Relaxed structures from a DFT study of a free-standing 1.68 nm diameter [100] nanowire of Cu (Fm-3m); 69 atoms per repeat

They can include metastable forms, forms that only their symmetry keeps from distorting, and reference structures, such as a clean host or a free molecule. Many lattices were held, and may come from another functional.

A wire (69 Cu atoms), relaxed in PBEsol:
69
Lattice="3.5756 0 0 0 27 0 0 -13.5 23.3827" pbc="T F F"
Cu 0 6.749 4.216
Cu 0 4.253 4.277
Cu 0 9.245 4.277
Cu 1.788 5.499 5.36
Cu 1.788 8 5.36
Cu 1.788 3 5.467
Cu 1.788 10.498 5.468
Cu 0 1.751 6.692
Cu 0 4.24 6.679
Cu 0 6.75 6.672
Cu 0 9.259 6.679
Cu 0 11.748 6.692
Cu 1.788 0.526 7.94
Cu 1.788 2.987 7.928
Cu 1.788 5.499 7.919
Cu 1.788 8.001 7.919
Cu 1.788 10.513 7.928
Cu 1.788 12.974 7.94
Cu 0 -0.664 9.194
Cu 0 1.738 9.18
Cu 0 4.238 9.179
Cu 0 6.75 9.179
Cu 0 9.262 9.18
Cu 0 11.762 9.18
Cu 0 14.164 9.194
Cu 1.788 0.421 10.44
Cu 1.788 2.977 10.44
Cu 1.788 5.496 10.437
Cu 1.788 8.004 10.437
Cu 1.788 10.523 10.44
Cu 1.788 13.079 10.44
Cu 0 -0.723 11.691
Cu 0 1.731 11.691
Cu 0 4.237 11.691
Cu 0 6.75 11.691
Cu 0 9.263 11.691
Cu 0 11.769 11.691
Cu 0 14.223 11.691
Cu 1.788 0.421 12.942
Cu 1.788 2.977 12.943
Cu 1.788 5.495 12.945
Cu 1.788 8.004 12.945
Cu 1.788 10.523 12.943
Cu 1.788 13.079 12.943
Cu 0 -0.664 14.189
Cu 0 1.738 14.202
Cu 0 4.238 14.203
Cu 0 6.75 14.204
Cu 0 9.262 14.203
Cu 0 11.762 14.203
Cu 0 14.165 14.189
Cu 1.788 0.526 15.442
Cu 1.788 12.974 15.443
Cu 1.788 2.987 15.455
Cu 1.788 5.499 15.464
Cu 1.788 8.001 15.464
Cu 1.788 10.513 15.455
Cu 0 1.752 16.691
Cu 0 4.241 16.703
Cu 0 6.75 16.711
Cu 0 9.26 16.703
Cu 0 11.749 16.691
Cu 1.788 3.002 17.915
Cu 1.788 10.5 17.915
Cu 1.788 5.5 18.023
Cu 1.788 8.001 18.023
Cu 0 4.255 19.106
Cu 0 9.247 19.106
Cu 0 6.751 19.167

A wire (69 Cu atoms), relaxed in r2SCAN:
69
Lattice="3.5756 0 0 0 27 0 0 -13.5 23.3827" pbc="T F F"
Cu 0 4.244 4.242
Cu 0 6.752 4.202
Cu 0 9.258 4.243
Cu 1.788 5.491 5.335
Cu 1.788 8.011 5.337
Cu 1.788 2.982 5.428
Cu 1.788 10.519 5.433
Cu 0 1.716 6.657
Cu 0 4.218 6.65
Cu 0 6.749 6.655
Cu 0 9.282 6.653
Cu 0 11.786 6.66
Cu 1.788 0.489 7.916
Cu 1.788 2.963 7.901
Cu 1.788 5.491 7.905
Cu 1.788 8.01 7.906
Cu 1.788 10.538 7.904
Cu 1.788 13.011 7.917
Cu 0 -0.707 9.175
Cu 0 1.704 9.161
Cu 0 4.22 9.164
Cu 0 6.75 9.166
Cu 0 9.281 9.166
Cu 0 11.796 9.163
Cu 0 14.206 9.175
Cu 1.788 0.39 10.431
Cu 1.788 2.962 10.43
Cu 1.788 5.489 10.429
Cu 1.788 8.01 10.43
Cu 1.788 10.538 10.432
Cu 1.788 13.11 10.432
Cu 0 -0.753 11.692
Cu 0 1.705 11.69
Cu 0 4.222 11.69
Cu 0 6.75 11.691
Cu 0 9.278 11.692
Cu 0 11.795 11.692
Cu 0 14.253 11.691
Cu 1.788 0.39 12.951
Cu 1.788 2.962 12.95
Cu 1.788 5.49 12.952
Cu 1.788 8.011 12.953
Cu 1.788 10.538 12.953
Cu 1.788 13.11 12.952
Cu 0 -0.706 14.207
Cu 0 1.704 14.219
Cu 0 4.219 14.217
Cu 0 6.75 14.217
Cu 0 9.28 14.219
Cu 0 11.796 14.222
Cu 0 14.207 14.207
Cu 1.788 0.489 15.466
Cu 1.788 2.962 15.479
Cu 1.788 5.491 15.476
Cu 1.788 8.009 15.478
Cu 1.788 10.537 15.481
Cu 1.788 13.011 15.467
Cu 0 1.714 16.723
Cu 0 4.218 16.73
Cu 0 6.751 16.728
Cu 0 9.282 16.732
Cu 0 11.784 16.725
Cu 1.788 2.981 17.95
Cu 1.788 5.489 18.046
Cu 1.788 8.009 18.048
Cu 1.788 10.518 17.955
Cu 0 4.242 19.139
Cu 0 9.256 19.141
Cu 0 6.748 19.181
